Relaxed structures from a DFT study of Sn on W's site at the coherent twin boundary on (112) in W (Im-3m)

They can include metastable forms and reference structures, such as a clean host or a free molecule. Learned potentials proposed many of the starting structures, and made any amorphous part.

A guest at one site (SnW167), relaxed in r2SCAN with the slip held:
168
Lattice="0 -8.9631 0 8.2331 4.4815 0 0 0 36.4246" pbc="T T T"
W 0.912 -6.722 1.201
W 3.659 -6.722 1.204
W 0.914 -2.241 1.203
W 3.657 -2.241 1.203
W 6.401 -2.241 1.202
W 6.402 2.241 1.205
W 0.002 -4.481 2.498
W 2.747 -4.482 2.495
W 5.491 -4.479 2.495
W 0.002 -0.001 2.498
W 2.747 0.001 2.495
W 5.491 -0.002 2.495
W 1.835 -6.722 3.786
W 1.835 -2.241 3.794
W 4.578 -2.241 3.793
W 7.321 -2.241 3.784
W 4.579 2.241 3.8
W 7.322 2.241 3.79
W 0.925 -4.474 5.069
W 3.675 -4.485 5.072
W 6.414 -4.483 5.082
W 0.925 -0.007 5.069
W 3.675 0.003 5.072
W 6.414 0.001 5.082
W 8.232 -2.241 6.34
W 2.744 -6.722 6.37
W 2.746 -2.241 6.379
W 5.479 -2.241 6.378
W 5.502 2.241 6.382
W 8.229 2.241 6.381
W 4.581 -4.488 7.646
W 1.851 -4.45 7.629
W 1.851 -0.032 7.629
W 4.581 0.007 7.646
W 7.321 -4.474 7.656
W 7.321 -0.008 7.656
Sn 0.856 -6.722 9.022
W 3.712 -6.722 9.022
W 0.897 -2.241 9.022
W 3.65 -2.241 9.022
W 6.28 -2.241 9.022
W 6.405 2.241 9.022
W 4.581 -4.488 10.398
W 7.321 -4.474 10.389
W 1.851 -4.45 10.415
W 1.851 -0.032 10.415
W 4.581 0.007 10.398
W 7.321 -0.008 10.389
W 2.744 -6.722 11.674
W 2.746 -2.241 11.666
W 5.479 -2.241 11.667
W 8.232 -2.241 11.705
W 5.502 2.241 11.663
W 8.229 2.241 11.663
W 0.925 -4.474 12.976
W 3.675 -4.485 12.973
W 6.414 -4.483 12.962
W 0.925 -0.007 12.976
W 3.675 0.003 12.973
W 6.414 0.001 12.962
W 4.579 2.241 14.245
W 1.835 -6.722 14.258
W 1.835 -2.241 14.251
W 4.578 -2.241 14.251
W 7.321 -2.241 14.26
W 7.322 2.241 14.255
W 0.002 -4.481 15.547
W 2.747 -4.482 15.549
W 5.491 -4.479 15.549
W 0.002 -0.001 15.547
W 2.747 0.001 15.549
W 5.491 -0.002 15.549
W 0.912 -6.722 16.843
W 3.659 -6.722 16.841
W 0.914 -2.241 16.841
W 3.657 -2.241 16.841
W 6.401 -2.241 16.843
W 6.402 2.241 16.84
W 1.827 -4.482 18.135
W 4.571 -4.482 18.136
W 7.315 -4.482 18.137
W 1.827 0 18.135
W 4.571 0 18.136
W 7.315 0.001 18.137
W 2.74 -6.722 19.43
W 2.74 -2.241 19.43
W 5.484 -2.241 19.429
W 8.229 -2.241 19.429
W 5.484 2.241 19.431
W 8.229 2.241 19.429
W 0.909 -4.481 20.724
W 3.653 -4.482 20.724
W 6.398 -4.482 20.724
W 0.909 0 20.724
W 3.653 0 20.724
W 6.398 0.001 20.724
W 1.822 -6.722 22.019
W 1.822 -2.241 22.019
W 4.567 -2.241 22.018
W 7.31 -2.241 22.019
W 4.566 2.241 22.018
W 7.31 2.241 22.019
W 2.734 -4.482 23.304
W 5.478 -4.482 23.305
W 8.223 -4.481 23.305
W 2.734 0 23.304
W 5.478 0 23.305
W 8.223 0 23.305
W 0.919 -6.722 24.604
W 3.662 -6.722 24.604
W 0.918 -2.241 24.603
W 3.663 -2.241 24.604
W 6.408 -2.241 24.604
W 6.407 2.241 24.603
W 1.829 -4.481 25.866
W 4.574 -4.482 25.865
W 7.318 -4.482 25.866
W 1.829 0 25.866
W 4.574 0 25.865
W 7.318 0 25.866
W 0.025 -6.722 27.235
W 2.771 -6.722 27.235
W 0.026 -2.241 27.235
W 2.77 -2.241 27.235
W 5.514 -2.241 27.235
W 5.514 2.241 27.235
W 1.829 -4.481 28.603
W 4.574 -4.482 28.604
W 7.318 -4.482 28.603
W 1.829 0 28.603
W 4.574 0 28.604
W 7.318 0 28.603
W 0.919 -6.722 29.866
W 3.662 -6.722 29.865
W 0.918 -2.241 29.866
W 3.663 -2.241 29.866
W 6.408 -2.241 29.866
W 6.407 2.241 29.866
W 2.734 -4.482 31.165
W 5.478 -4.482 31.165
W 8.223 -4.481 31.164
W 2.734 0 31.165
W 5.478 0 31.165
W 8.223 0 31.164
W 1.822 -6.722 32.45
W 1.822 -2.241 32.45
W 4.567 -2.241 32.451
W 7.31 -2.241 32.45
W 4.566 2.241 32.451
W 7.31 2.241 32.45
W 0.909 -4.481 33.745
W 3.653 -4.482 33.746
W 6.398 -4.482 33.745
W 0.909 0 33.745
W 3.653 0 33.746
W 6.398 0.001 33.745
W 2.74 -6.722 35.039
W 2.74 -2.241 35.039
W 5.484 -2.241 35.04
W 8.229 -2.241 35.04
W 5.484 2.241 35.039
W 8.229 2.241 35.04
W 1.827 -4.482 36.334
W 4.571 -4.482 36.333
W 7.315 -4.482 36.332
W 1.827 0 36.334
W 4.571 0 36.333
W 7.315 0.001 36.332

A guest at one site (SnW167), relaxed in r2SCAN with the slip held:
168
Lattice="0 -8.9631 0 8.2331 4.4815 0 0 0 36.4246" pbc="T T T"
W 0.913 -6.721 1.204
W 3.659 -6.724 1.203
W 0.913 -2.242 1.204
W 3.659 -2.239 1.203
W 6.405 -2.243 1.203
W 6.405 2.243 1.203
W 0.001 -4.482 2.495
W 2.748 -4.482 2.498
W 5.491 -4.482 2.498
W 0.004 0 2.494
W 2.748 0 2.49
W 5.485 0 2.508
W 1.838 -6.714 3.787
W 1.838 -2.249 3.787
W 4.589 -2.234 3.787
W 7.322 -2.236 3.791
W 4.589 2.234 3.787
W 7.322 2.236 3.791
W 0.908 0 5.039
W 0.92 -4.482 5.078
W 3.68 -4.482 5.071
W 6.405 -4.482 5.078
W 3.663 0 5.103
W 6.442 0 5.084
W 0.011 -6.746 6.399
W 2.774 -6.675 6.356
W 2.774 -2.288 6.356
W 0.011 -2.217 6.399
W 5.499 -2.24 6.377
W 5.499 2.24 6.377
W 1.847 -4.482 7.639
W 4.685 0 7.646
W 4.598 -4.482 7.658
W 7.254 -4.482 7.656
Sn 1.872 0 7.675
W 7.351 0 7.651
W 3.653 -6.724 9.016
W 3.653 -2.239 9.016
W 6.387 -2.236 9.043
W 6.387 2.236 9.043
W 0.877 -6.674 9.059
W 0.877 -2.289 9.059
W 1.819 -4.482 10.393
W 4.565 -4.482 10.388
W 7.315 -4.482 10.411
W 1.819 0 10.423
W 4.57 0 10.399
W 7.311 0 10.406
W 2.741 -6.718 11.671
W 2.741 -2.245 11.671
W 5.481 -2.241 11.666
W 8.221 -2.238 11.668
W 5.481 2.241 11.666
W 8.221 2.238 11.668
W 0.918 -4.482 12.964
W 3.66 -4.482 12.956
W 6.404 -4.482 12.965
W 0.919 0 12.96
W 3.662 0 12.961
W 6.404 0 12.967
W 1.833 -6.721 14.252
W 1.833 -2.242 14.252
W 4.577 -2.241 14.251
W 7.322 -2.242 14.251
W 4.577 2.241 14.251
W 7.322 2.242 14.251
W 0.001 -4.482 15.547
W 2.745 -4.482 15.544
W 5.488 -4.482 15.544
W 0.001 0 15.549
W 2.744 0 15.545
W 5.49 0 15.544
W 0.915 -6.722 16.84
W 3.66 -6.723 16.84
W 0.915 -2.241 16.84
W 3.66 -2.24 16.84
W 6.404 -2.24 16.841
W 6.404 2.24 16.841
W 1.831 -4.482 18.134
W 4.575 -4.482 18.133
W 7.319 -4.482 18.133
W 1.832 0 18.134
W 4.575 0 18.134
W 7.319 0 18.133
W 0.001 -6.722 19.428
W 2.746 -6.722 19.428
W 0.001 -2.241 19.428
W 2.746 -2.241 19.428
W 5.49 -2.241 19.428
W 5.49 2.241 19.428
W 0.915 -4.482 20.722
W 3.659 -4.482 20.722
W 6.404 -4.482 20.722
W 0.915 0 20.722
W 3.66 0 20.722
W 6.404 0 20.722
W 1.828 -6.722 22.017
W 1.828 -2.241 22.017
W 4.572 -2.241 22.017
W 7.317 -2.241 22.017
W 4.572 2.241 22.017
W 7.317 2.241 22.017
W 2.74 -4.482 23.303
W 5.484 -4.482 23.302
W 8.229 -4.482 23.303
W 2.74 0 23.303
W 5.485 0 23.303
W 8.229 0 23.303
W 0.923 -6.722 24.602
W 3.667 -6.723 24.602
W 0.923 -2.241 24.602
W 3.667 -2.241 24.602
W 6.411 -2.241 24.602
W 6.411 2.241 24.602
W 1.833 -4.482 25.865
W 4.577 -4.482 25.865
W 7.321 -4.482 25.864
W 1.833 0 25.865
W 4.577 0 25.865
W 7.322 0 25.866
W 0.02 -6.723 27.233
W 2.764 -6.722 27.233
W 0.02 -2.24 27.233
W 2.764 -2.241 27.233
W 5.51 -2.24 27.234
W 5.51 2.24 27.234
W 1.82 -4.482 28.603
W 4.565 -4.482 28.602
W 7.31 -4.482 28.602
W 1.819 0 28.604
W 4.565 0 28.602
W 7.309 0 28.604
W 0.912 -6.722 29.865
W 3.656 -6.722 29.865
W 0.912 -2.241 29.865
W 3.656 -2.241 29.865
W 6.4 -2.24 29.865
W 6.4 2.24 29.865
W 2.728 -4.482 31.164
W 5.472 -4.482 31.164
W 8.216 -4.482 31.165
W 2.728 0 31.164
W 5.471 0 31.164
W 8.216 0 31.164
W 1.816 -6.722 32.449
W 1.816 -2.241 32.449
W 7.305 -2.24 32.45
W 7.305 2.24 32.45
W 4.561 -2.241 32.451
W 4.561 2.241 32.451
W 0.904 -4.482 33.746
W 3.648 -4.482 33.745
W 6.394 -4.482 33.746
W 0.905 0 33.745
W 3.648 0 33.746
W 6.393 0 33.745
W 2.737 -6.723 35.041
W 2.737 -2.24 35.041
W 5.481 -2.24 35.039
W 8.226 -2.24 35.038
W 5.481 2.24 35.039
W 8.226 2.24 35.038
W 1.825 -4.482 36.333
W 4.568 -4.482 36.335
W 7.313 -4.482 36.332
W 1.824 0 36.337
W 4.571 0 36.335
W 7.311 0 36.336

A guest at one site (SnW167), relaxed in r2SCAN with the slip held:
168
Lattice="0 -8.9631 0 8.2331 4.4815 0 0 0 36.4246" pbc="T T T"
W 0.921 -6.722 1.192
W 3.656 -6.722 1.209
W 0.918 -2.241 1.203
W 3.661 -2.241 1.205
W 6.406 -2.241 1.204
W 6.404 2.241 1.201
W 0.006 -4.472 2.489
W 2.756 -4.488 2.489
W 5.487 -4.488 2.493
W 0.006 -0.009 2.489
W 2.756 0.006 2.489
W 5.487 0.006 2.493
W 7.305 -2.241 3.733
W 1.83 -6.722 3.805
W 1.842 -2.241 3.789
W 4.568 -2.241 3.794
W 4.598 2.241 3.799
W 7.311 2.241 3.79
W 3.67 -4.482 5.078
W 6.417 -4.467 5.096
W 0.942 -4.429 5.052
W 0.942 -0.053 5.052
W 3.67 0 5.078
W 6.417 -0.014 5.096
W 2.806 -6.722 6.375
W 2.736 -2.241 6.398
W 5.419 -2.241 6.39
Sn 8.232 -2.241 6.399
W 5.481 2.241 6.387
W 8.224 2.241 6.384
W 1.817 -4.494 7.64
W 1.817 0.013 7.64
W 4.565 -4.482 7.665
W 7.285 -4.535 7.694
W 4.565 0 7.665
W 7.285 0.053 7.694
W 3.649 -6.722 9.037
W 0.911 -2.241 9.038
W 3.625 -2.241 9.028
W 6.369 -2.241 9.034
W 6.386 2.241 9.03
W 0.927 -6.722 9.071
W 1.842 -4.48 10.399
W 4.582 -4.484 10.402
W 7.33 -4.479 10.412
W 1.842 -0.001 10.399
W 4.582 0.003 10.402
W 7.33 -0.002 10.412
W 0.002 -6.722 11.671
W 2.746 -6.722 11.669
W 2.745 -2.241 11.667
W 5.493 -2.241 11.655
W 5.49 2.241 11.671
W 8.232 2.241 11.659
W 0.929 -4.482 12.966
W 3.672 -4.479 12.963
W 6.417 -4.48 12.965
W 0.929 0 12.966
W 3.672 -0.002 12.963
W 6.417 -0.001 12.965
W 1.837 -6.722 14.251
W 1.836 -2.241 14.25
W 4.581 -2.241 14.251
W 7.325 -2.241 14.251
W 4.581 2.241 14.253
W 7.327 2.241 14.251
W 0.003 -4.481 15.547
W 2.749 -4.481 15.546
W 5.492 -4.482 15.546
W 0.003 0 15.547
W 2.749 0 15.546
W 5.492 0 15.546
W 0.916 -6.722 16.839
W 3.66 -6.722 16.84
W 0.916 -2.241 16.84
W 3.66 -2.241 16.838
W 6.404 -2.241 16.84
W 6.404 2.241 16.84
W 1.828 -4.481 18.134
W 4.573 -4.482 18.134
W 7.317 -4.481 18.133
W 1.828 0 18.134
W 4.573 0 18.134
W 7.317 0 18.133
W 2.741 -6.722 19.427
W 2.741 -2.241 19.428
W 5.485 -2.241 19.427
W 8.23 -2.241 19.427
W 5.486 2.241 19.427
W 8.23 2.241 19.428
W 0.909 -4.482 20.721
W 3.654 -4.482 20.722
W 6.398 -4.482 20.722
W 0.909 0 20.721
W 3.654 0 20.722
W 6.398 0 20.722
W 1.821 -6.722 22.016
W 1.821 -2.241 22.016
W 4.566 -2.241 22.016
W 7.31 -2.241 22.017
W 4.565 2.241 22.016
W 7.31 2.241 22.016
W 2.732 -4.482 23.302
W 5.477 -4.481 23.302
W 8.221 -4.482 23.302
W 2.732 0 23.302
W 5.477 0 23.302
W 8.221 0 23.302
W 0.915 -6.722 24.601
W 3.659 -6.722 24.601
W 0.914 -2.241 24.601
W 3.659 -2.241 24.601
W 6.403 -2.241 24.601
W 6.403 2.241 24.601
W 1.824 -4.481 25.864
W 4.567 -4.482 25.864
W 7.312 -4.481 25.864
W 1.824 0 25.864
W 4.567 0 25.864
W 7.312 0 25.864
W 0.014 -6.722 27.232
W 2.759 -6.722 27.233
W 0.015 -2.241 27.233
W 2.759 -2.241 27.232
W 5.504 -2.241 27.234
W 5.504 2.241 27.233
W 1.827 -4.482 28.601
W 4.573 -4.482 28.601
W 7.316 -4.482 28.602
W 1.827 0 28.601
W 4.573 0 28.601
W 7.316 0 28.602
W 0.92 -6.722 29.865
W 3.663 -6.722 29.864
W 0.919 -2.241 29.864
W 3.663 -2.241 29.865
W 6.407 -2.241 29.865
W 6.407 2.241 29.864
W 2.738 -4.481 31.163
W 5.481 -4.482 31.162
W 8.226 -4.482 31.162
W 2.738 0 31.163
W 5.481 0.001 31.162
W 8.226 0.001 31.162
W 1.825 -6.722 32.449
W 1.825 -2.241 32.449
W 4.571 -2.241 32.45
W 7.315 -2.241 32.447
W 4.571 2.241 32.449
W 7.315 2.241 32.449
W 0.915 -4.482 33.744
W 3.658 -4.482 33.743
W 6.404 -4.482 33.742
W 0.915 0.001 33.744
W 3.658 0 33.743
W 6.404 0.001 33.742
W -0.001 -6.722 35.042
W 2.749 -6.722 35.04
W 0.002 -2.241 35.039
W 2.745 -2.241 35.039
W 5.49 -2.241 35.036
W 5.489 2.241 35.04
W 1.834 -4.483 36.332
W 4.58 -4.479 36.332
W 7.321 -4.482 36.333
W 1.834 0.002 36.332
W 4.58 -0.003 36.332
W 7.321 0 36.333

A guest at one site (SnW167), relaxed in r2SCAN with the slip held:
168
Lattice="0 -8.9631 0 8.2331 4.4815 0 0 0 36.4246" pbc="T T T"
Sn 0.917 -6.722 1.213
W 3.726 -6.722 1.21
W 0.916 -2.241 1.212
W 3.666 -2.241 1.217
W 6.342 -2.241 1.213
W 6.399 2.241 1.204
W 2.742 -4.495 2.504
W 5.49 -4.482 2.517
W 2.742 0.013 2.504
W 5.49 0.001 2.517
W 8.213 0.055 2.537
W 8.213 4.427 2.537
W 1.846 -2.241 3.813
W 4.561 -2.241 3.805
W 7.332 -2.241 3.799
W 4.59 2.241 3.815
W 7.32 2.241 3.813
W 1.853 -6.722 3.866
W 0.922 -4.474 5.104
W 3.672 -4.475 5.102
W 6.406 -4.476 5.104
W 0.922 -0.008 5.104
W 3.672 -0.006 5.102
W 6.406 -0.005 5.104
W 2.741 -6.722 6.4
W 2.744 -2.241 6.397
W 5.493 -2.241 6.388
W 8.225 -2.241 6.406
W 5.487 2.241 6.393
W 8.23 2.241 6.395
W 1.833 -4.48 7.66
W 4.574 -4.483 7.659
W 7.319 -4.481 7.663
W 1.833 -0.001 7.66
W 4.574 0.002 7.659
W 7.319 0 7.663
W 0.901 -6.722 9.029
W 3.647 -6.722 9.028
W 0.902 -2.241 9.03
W 3.647 -2.241 9.027
W 6.389 -2.241 9.028
W 6.391 2.241 9.03
W 1.835 -4.48 10.399
W 4.58 -4.481 10.4
W 7.324 -4.481 10.4
W 1.835 -0.001 10.399
W 4.58 0 10.4
W 7.324 -0.001 10.4
W 2.743 -6.722 11.661
W 2.743 -2.241 11.662
W 5.487 -2.241 11.661
W 8.232 -2.241 11.662
W 5.488 2.241 11.661
W 8.232 2.241 11.662
W 0.926 -4.482 12.96
W 3.67 -4.481 12.96
W 6.414 -4.481 12.961
W 0.926 0 12.96
W 3.67 0 12.96
W 6.414 0 12.961
W 1.837 -6.722 14.246
W 1.836 -2.241 14.246
W 4.581 -2.241 14.246
W 7.325 -2.241 14.246
W 4.581 2.241 14.246
W 7.325 2.241 14.246
W 0.004 -4.482 15.542
W 2.748 -4.481 15.542
W 5.493 -4.481 15.542
W 0.004 0 15.542
W 2.748 0 15.542
W 5.493 0 15.542
W 0.917 -6.722 16.835
W 3.661 -6.722 16.835
W 0.916 -2.241 16.835
W 3.66 -2.241 16.836
W 6.405 -2.241 16.835
W 6.405 2.241 16.835
W 1.83 -4.482 18.129
W 4.574 -4.482 18.129
W 7.319 -4.481 18.129
W 1.83 0 18.129
W 4.574 0 18.129
W 7.319 0 18.129
W 2.743 -6.722 19.423
W 2.743 -2.241 19.423
W 5.487 -2.241 19.423
W 8.232 -2.241 19.423
W 5.487 2.241 19.423
W 8.232 2.241 19.423
W 0.911 -4.481 20.717
W 3.656 -4.481 20.717
W 6.4 -4.482 20.717
W 0.911 0 20.717
W 3.656 0 20.717
W 6.4 0 20.717
W 1.823 -6.722 22.012
W 1.823 -2.241 22.012
W 4.567 -2.241 22.012
W 7.311 -2.241 22.012
W 4.567 2.241 22.012
W 7.311 2.241 22.012
W 2.733 -4.482 23.297
W 5.478 -4.482 23.297
W 8.222 -4.481 23.297
W 2.733 0 23.297
W 5.478 0 23.297
W 8.222 0 23.297
W 0.915 -6.722 24.597
W 3.66 -6.722 24.596
W 0.915 -2.241 24.597
W 3.66 -2.241 24.596
W 6.404 -2.241 24.597
W 6.404 2.241 24.597
W 1.823 -4.482 25.859
W 4.568 -4.482 25.858
W 7.312 -4.482 25.86
W 1.823 0 25.859
W 4.568 0 25.858
W 7.312 0.001 25.86
W 0.014 -6.722 27.23
W 2.757 -6.722 27.228
W 0.013 -2.241 27.23
W 2.757 -2.241 27.229
W 5.503 -2.241 27.229
W 5.501 2.241 27.228
W 1.825 -4.482 28.599
W 4.569 -4.482 28.595
W 7.315 -4.483 28.597
W 1.825 0 28.599
W 4.569 0.001 28.595
W 7.315 0.001 28.597
W 0.914 -6.722 29.863
W 3.663 -6.722 29.862
W 0.917 -2.241 29.862
W 3.66 -2.241 29.861
W 6.404 -2.241 29.86
W 6.404 2.241 29.864
W 2.737 -4.483 31.159
W 5.482 -4.48 31.16
W 8.224 -4.482 31.161
W 2.737 0.001 31.159
W 5.482 -0.002 31.16
W 8.224 0.001 31.161
W 1.827 -6.722 32.439
W 1.825 -2.241 32.449
W 7.312 -2.241 32.445
W 7.311 2.241 32.447
W 4.566 -2.241 32.45
W 4.562 2.241 32.456
W 0.915 -4.473 33.737
W 3.664 -4.487 33.737
W 6.396 -4.488 33.739
W 0.915 -0.008 33.737
W 3.664 0.005 33.737
W 6.396 0.006 33.739
W 2.748 -2.241 35.037
W 5.477 -2.241 35.035
W 8.214 -2.241 34.984
W 5.508 2.241 35.044
W 8.222 2.241 35.036
W 2.736 -6.722 35.053
W 4.577 -4.481 36.331
W 7.326 -4.468 36.345
W 1.853 -4.428 36.309
W 1.853 -0.054 36.309
W 4.577 -0.001 36.331
W 7.326 -0.014 36.345

A guest at one site (SnW167), relaxed in r2SCAN with the slip held:
168
Lattice="0 -8.9631 0 8.2331 4.4815 0 0 0 36.4246" pbc="T T T"
W 0.892 -6.668 1.243
W 3.653 -6.735 1.208
W 0.892 -2.295 1.243
W 3.653 -2.228 1.208
W 6.402 -2.24 1.221
W 6.402 2.24 1.221
W 2.758 -4.482 2.516
W 5.473 -4.482 2.509
W 0.011 0 2.5
W 5.502 0 2.517
W 8.232 0 2.517
W 2.764 0 2.569
W 1.833 -6.715 3.817
W 1.833 -2.248 3.817
W 4.583 -2.246 3.814
W 7.317 -2.245 3.817
W 4.583 2.246 3.814
W 7.317 2.245 3.817
W 0.923 -4.482 5.095
W 3.669 -4.482 5.098
W 6.418 -4.482 5.089
W 0.919 0 5.105
W 3.672 0 5.098
W 6.414 0 5.094
W 2.741 -6.722 6.396
W 2.741 -2.241 6.396
W 5.484 -2.24 6.398
W 8.228 -2.242 6.398
W 5.484 2.24 6.398
W 8.228 2.242 6.398
W 1.833 -4.482 7.66
W 4.579 -4.482 7.657
W 7.32 -4.482 7.659
W 1.837 0 7.654
W 4.577 0 7.662
W 7.322 0 7.661
W 0.903 -6.723 9.029
W 3.647 -6.721 9.031
W 0.903 -2.24 9.029
W 3.647 -2.242 9.031
W 6.391 -2.241 9.03
W 6.391 2.241 9.03
W 1.838 -4.482 10.399
W 4.582 -4.482 10.398
W 7.325 -4.482 10.399
W 1.837 0 10.398
W 4.582 0 10.399
W 7.328 0 10.398
W 0 -6.722 11.661
W 2.745 -6.723 11.661
W 0 -2.241 11.661
W 2.745 -2.24 11.661
W 5.49 -2.241 11.662
W 5.49 2.241 11.662
W 0.927 -4.482 12.961
W 3.671 -4.482 12.961
W 6.416 -4.482 12.96
W 0.927 0 12.96
W 3.671 0 12.96
W 6.416 0 12.961
W 1.837 -6.722 14.246
W 1.837 -2.241 14.246
W 4.582 -2.241 14.246
W 7.326 -2.241 14.246
W 4.582 2.241 14.246
W 7.326 2.241 14.246
W 0.005 -4.482 15.541
W 2.749 -4.482 15.541
W 5.493 -4.482 15.541
W 0.004 0 15.541
W 2.749 0 15.541
W 5.493 0 15.541
W 0.917 -6.722 16.835
W 3.661 -6.722 16.835
W 0.917 -2.241 16.835
W 3.661 -2.241 16.835
W 6.405 -2.241 16.835
W 6.405 2.241 16.835
W 1.83 -4.482 18.128
W 4.574 -4.482 18.128
W 7.318 -4.482 18.129
W 1.83 0 18.128
W 4.574 0 18.128
W 7.318 0 18.129
W 2.743 -6.722 19.422
W 2.743 -2.241 19.422
W 5.487 -2.241 19.422
W 8.231 -2.241 19.422
W 5.487 2.241 19.422
W 8.231 2.241 19.422
W 0.91 -4.482 20.716
W 3.654 -4.482 20.716
W 6.399 -4.482 20.716
W 0.91 0 20.716
W 3.655 0 20.716
W 6.399 0 20.716
W 1.822 -6.722 22.011
W 1.822 -2.241 22.011
W 4.566 -2.241 22.011
W 7.31 -2.241 22.011
W 4.566 2.241 22.011
W 7.31 2.241 22.011
W 2.732 -4.482 23.296
W 5.476 -4.482 23.296
W 8.221 -4.482 23.297
W 2.732 0 23.297
W 5.476 0 23.297
W 8.221 0 23.296
W 0.914 -6.723 24.596
W 3.659 -6.722 24.596
W 0.914 -2.24 24.596
W 3.659 -2.241 24.596
W 6.403 -2.24 24.595
W 6.403 2.24 24.595
W 1.821 -4.482 25.858
W 4.565 -4.482 25.859
W 7.31 -4.482 25.858
W 1.822 0 25.859
W 4.567 0 25.858
W 7.311 0 25.859
W 0.013 -6.721 27.226
W 2.757 -6.723 27.228
W 0.013 -2.242 27.226
W 2.757 -2.24 27.228
W 5.501 -2.241 27.227
W 5.501 2.241 27.227
W 1.827 -4.482 28.597
W 4.57 -4.482 28.596
W 7.316 -4.482 28.595
W 1.822 0 28.603
W 4.572 0 28.598
W 7.313 0 28.6
W 0.918 -6.722 29.861
W 3.664 -6.724 29.859
W 0.918 -2.241 29.861
W 3.664 -2.24 29.859
W 6.408 -2.242 29.859
W 6.408 2.242 29.859
W 2.736 -4.482 31.162
W 5.478 -4.482 31.163
W 8.22 -4.482 31.159
W 2.74 0 31.152
W 5.474 0 31.168
W 8.223 0 31.159
W 1.826 -6.715 32.44
W 1.826 -2.248 32.44
W 4.576 -2.236 32.44
W 7.309 -2.235 32.443
W 4.576 2.236 32.44
W 7.309 2.235 32.443
W 0.901 -4.482 33.741
W 3.661 -4.482 33.74
W 6.39 -4.482 33.74
W 0.896 0 33.688
W 6.419 0 33.748
W 3.649 0 33.757
W 0.006 -6.735 35.049
W 2.767 -6.668 35.014
W 2.767 -2.295 35.014
W 0.006 -2.228 35.049
W 5.49 -2.242 35.036
W 5.49 2.242 35.036
W 1.83 -4.482 36.341
W 4.579 -4.482 36.346
W 7.255 -4.482 36.343
Sn 1.83 0 36.341
W 4.638 0 36.338
W 7.313 0 36.335
